Relaxed point defects in HoBeGe (P63/mmc)

Each is one defect in a periodic cell, named by the atoms that it adds and removes. Nearby atoms may have rearranged, and its site needn't be the most stable one. Unless it was free, the lattice is the bulk crystal's, which may come from another functional.

One Ho vacancy (Be16Ge16Ho15), relaxed in r2SCAN:
47
Lattice="9.7288 -3.3702 0 -5.8373 -3.3702 8.0403 -3.8915 -20.221 16.0807" pbc="T T T"
Be 7.794 -4.487 2.022
Ge -0.003 -2.263 2.032
Ho -1.933 -3.392 4.02
Ho 1.946 -3.37 4.02
Ho 3.897 -6.737 4.055
Be 3.895 -8.967 6.008
Ge 1.941 -7.867 6.033
Ge 5.853 -7.869 6.008
Be -1.946 -5.622 6.035
Be 1.965 -5.624 6.008
Ge 0.014 -4.503 6.045
Ho -1.946 -10.11 8.04
Ho 1.936 -10.125 8.041
Ho -3.881 -6.758 8.04
Ho -0.017 -6.742 8.041
Ge 1.947 -12.374 10.035
Be 0.001 -11.233 10.04
Be 3.896 -11.236 10.046
Ge 0.006 -8.984 10.048
Be -1.944 -7.863 10.04
Be 5.836 -14.605 10.058
Ge -1.944 -12.35 10.053
Ge -3.885 -8.989 10.053
Ho -3.903 -13.46 12.06
Ho 0 -13.481 12.06
Ho -5.825 -10.131 12.06
Be 1.944 -19.098 14.081
Ge -0.006 -17.977 14.073
Ge 3.885 -17.972 14.068
Be -3.896 -15.726 14.075
Be -0.001 -15.729 14.081
Ge -1.947 -14.588 14.086
Ge 1.944 -14.611 14.068
Be -5.836 -12.357 14.063
Ho 0.017 -20.22 16.08
Ho -5.848 -16.833 16.081
Ho -1.936 -16.837 16.08
Ge -0.014 -22.459 18.076
Be -1.965 -21.338 18.113
Be 1.946 -21.34 18.086
Ge -5.853 -19.092 18.113
Ge -1.941 -19.095 18.088
Be -3.895 -17.994 18.113
Ho -7.796 -20.199 20.101
Ho -3.897 -20.224 20.066
Ge 0.003 -24.698 22.088
Be -7.794 -22.474 22.099

One Be vacancy (Be15Ge16Ho16), relaxed in r2SCAN:
47
Lattice="9.7288 -3.3702 0 -5.8373 -3.3702 8.0403 -3.8915 -20.221 16.0807" pbc="T T T"
Be 7.763 -4.498 2.01
Ge 0.003 -2.238 2.01
Ho 3.894 -6.736 4.024
Ho 7.781 -6.747 4.009
Be 3.888 -8.989 6.03
Ge 1.949 -7.861 6.034
Ge 5.836 -7.865 6.03
Be -1.945 -5.619 6.024
Be 1.949 -5.615 6.034
Ge 0.004 -4.492 6.034
Ho -1.944 -10.106 8.036
Ho -3.887 -6.741 8.036
Ho 1.944 -10.117 8.052
Ho -0.001 -6.741 8.05
Be 5.854 -14.613 10.05
Ge -1.937 -12.359 10.05
Ge 1.954 -12.339 10.05
Be 0.013 -11.228 10.05
Be 3.892 -11.215 10.05
Ge -3.884 -8.983 10.05
Ge -0.016 -8.998 10.05
Be -1.945 -7.863 10.05
Ho 5.83 -16.849 12.049
Ho 0.002 -13.478 12.023
Ho 3.893 -13.48 12.018
Be 1.943 -19.099 14.071
Ge 0.003 -17.972 14.067
Ge 3.89 -17.975 14.071
Be -3.891 -15.73 14.077
Be 0.003 -15.726 14.067
Ge -1.942 -14.603 14.067
Ge 1.948 -14.603 14.051
Be -5.839 -12.356 14.064
Ho -3.889 -20.221 16.119
Ho -0.007 -20.219 16.092
Ho -5.836 -16.849 16.119
Ho -1.944 -16.85 16.123
Ge -0.017 -22.476 18.091
Be 1.932 -21.359 18.091
Be -1.934 -21.336 18.091
Ge -5.865 -19.114 18.091
Ge -1.926 -19.1 18.091
Ho -1.941 -23.591 20.105
Ho 1.944 -23.592 20.091
Ho -3.889 -20.221 20.063
Ge 0.003 -24.713 22.13
Be -7.785 -22.466 22.117

One Ge vacancy (Be16Ge15Ho16), relaxed in r2SCAN:
47
Lattice="9.7288 -3.3702 0 -5.8373 -3.3702 8.0403 -3.8915 -20.221 16.0807" pbc="T T T"
Be 7.783 -4.493 2.006
Ge -0.006 -2.25 2.01
Ho 7.782 -6.756 4.01
Ho 1.953 -3.372 4.013
Be 3.875 -8.98 6.03
Ge 1.931 -7.851 6.03
Ge 5.835 -7.876 6.03
Be -1.946 -5.592 6.03
Be 1.96 -5.609 6.03
Ge 0.004 -4.513 6.03
Ho -3.907 -6.726 8.047
Ho 0.009 -6.735 8.042
Ho 1.931 -10.103 8.051
Ge -3.89 -8.986 10.048
Ge -0.005 -8.986 10.046
Be -1.945 -7.863 10.026
Be 5.837 -14.603 10.054
Ge -1.952 -12.361 10.05
Ge 1.944 -12.362 10.055
Be -0.003 -11.236 10.05
Be 3.892 -11.234 10.054
Ho 5.823 -16.844 12.05
Ho -0.015 -13.466 12.054
Ho -5.828 -10.105 12.059
Ho -1.944 -10.104 12.053
Be 1.944 -19.116 14.071
Ge 0.021 -17.975 14.071
Ge 3.88 -17.97 14.071
Be -0.043 -15.752 14.071
Be -3.886 -15.717 14.071
Ge -1.936 -14.586 14.071
Be -5.816 -12.37 14.071
Ho -3.89 -20.214 16.088
Ho -0.001 -20.237 16.091
Ho -5.831 -16.853 16.088
Ho -1.939 -16.847 16.086
Ho -7.778 -13.501 16.087
Ge -0.002 -22.473 18.087
Be -1.949 -21.346 18.091
Be 1.946 -21.345 18.087
Ge -5.835 -19.096 18.093
Ge -1.951 -19.097 18.095
Be -3.891 -17.974 18.115
Ho -7.776 -20.217 20.095
Ho -3.886 -20.241 20.095
Ge 0.009 -24.709 22.111
Be -7.771 -22.468 22.111
